Relaxed crystal structures

Zr2TiNi9 (R-3m), relaxed in PBEsol:
{"group": "R-3m", "cell": {"a": 5.165, "c": 18.962}, "sites": [["Ti", "3a", 0, 0, 0], ["Zr", "6c", 0, 0, 0.2185], ["Ni", "9e", 0.5, 0, 0], ["Ni", "18h", 0.4912, 0.5088, 0.2252]]}

Zr3TiNi12 (P-6m2), relaxed in r2SCAN:
{"group": "P-6m2", "cell": {"a": 5.22, "c": 8.451}, "sites": [["Ti", "1c", "1/3", "2/3", 0], ["Zr", "1f", "2/3", "1/3", 0.5], ["Zr", "2g", 0, 0, 0.2493], ["Ni", "3j", 0.8218, 0.1782, 0], ["Ni", "3k", 0.1787, 0.8213, 0.5], ["Ni", "6n", 0.4971, 0.5029, 0.244]]}

ScZr3Ni12 (P-6m2), relaxed in r2SCAN:
{"group": "P-6m2", "cell": {"a": 5.257, "c": 8.479}, "sites": [["Sc", "1c", "1/3", "2/3", 0], ["Zr", "1f", "2/3", "1/3", 0.5], ["Zr", "2g", 0, 0, 0.2482], ["Ni", "3j", 0.8206, 0.1794, 0], ["Ni", "3k", 0.1789, 0.8211, 0.5], ["Ni", "6n", 0.4997, 0.5003, 0.2497]]}

ZrTiNi6 (R-3m), relaxed in r2SCAN:
{"group": "R-3m", "cell": {"a": 5.159, "c": 25.225}, "sites": [["Ti", "6c", 0, 0, 0.1292], ["Zr", "6c", 0, 0, 0.2913], ["Ni", "18h", 0.4918, 0.5082, 0.1257], ["Ni", "18h", 0.5042, 0.4958, 0.2896]]}

Zr2TiNi9 (P63/mmc), relaxed in r2SCAN:
{"group": "P6_3/mmc", "cell": {"a": 5.202, "c": 12.654}, "sites": [["Ti", "2b", 0, 0, 0.25], ["Zr", "4f", "1/3", "2/3", 0.087], ["Ni", "6h", 0.5122, 0.0244, 0.25], ["Ni", "12k", 0.8368, 0.6736, 0.085]]}

ZrTi3Ni12 (P-3m1), relaxed in r2SCAN:
{"group": "P-3m1", "cell": {"a": 5.107, "c": 8.321}, "sites": [["Zr", "1a", 0, 0, 0], ["Ti", "1b", 0, 0, 0.5], ["Ti", "2d", "1/3", "2/3", 0.2512], ["Ni", "3e", 0.5, 0, 0], ["Ni", "3f", 0.5, 0, 0.5], ["Ni", "6i", 0.8252, 0.1748, 0.2553]]}

ZrTi3Ni12 (Pnnm), relaxed in r2SCAN:
{"group": "Pnnm", "cell": {"a": 8.325, "b": 8.836, "c": 5.11}, "sites": [["Zr", "2a", 0, 0, 0], ["Ti", "2d", 0, 0.5, 0.5], ["Ti", "4g", 0.2505, 0.333, 0], ["Ni", "2b", 0, 0, 0.5], ["Ni", "2c", 0, 0.5, 0], ["Ni", "8h", 0.0008, 0.2547, 0.2534], ["Ni", "4g", 0.2528, 0.8248, 0], ["Ni", "8h", 0.2545, 0.087, 0.2623]]}

ZrTi3Ni12 (P63/mmc), relaxed in r2SCAN:
{"group": "P6_3/mmc", "cell": {"a": 10.215, "c": 8.318}, "sites": [["Zr", "2a", 0, 0, 0], ["Zr", "2d", "2/3", "1/3", 0.25], ["Ti", "6g", 0.5, 0, 0], ["Ti", "6h", 0.1661, 0.3322, 0.25], ["Ni", "12i", 0.2547, 0, 0], ["Ni", "12k", 0.2487, 0.4974, 0.0053], ["Ni", "6h", 0.4138, 0.8276, 0.25], ["Ni", "6h", 0.91, 0.82, 0.25], ["Ni", "12j", 0.4114, 0.329, 0.25]]}

ZrTi3Ni12 (R-3m), relaxed in r2SCAN:
{"group": "R-3m", "cell": {"a": 10.214, "c": 18.725}, "sites": [["Zr", "3a", 0, 0, 0], ["Zr", "6c", 0, 0, 0.2203], ["Ti", "9e", 0.5, 0, 0], ["Ti", "18h", 0.5001, 0.4999, 0.2183], ["Ni", "18f", 0.2544, 0, 0], ["Ni", "18h", 0.2485, 0.7515, 0.0027], ["Ni", "18h", 0.2531, 0.7469, 0.2224], ["Ni", "18h", 0.7566, 0.2434, 0.2226], ["Ni", "36i", 0.2558, 0.2514, 0.2234]]}
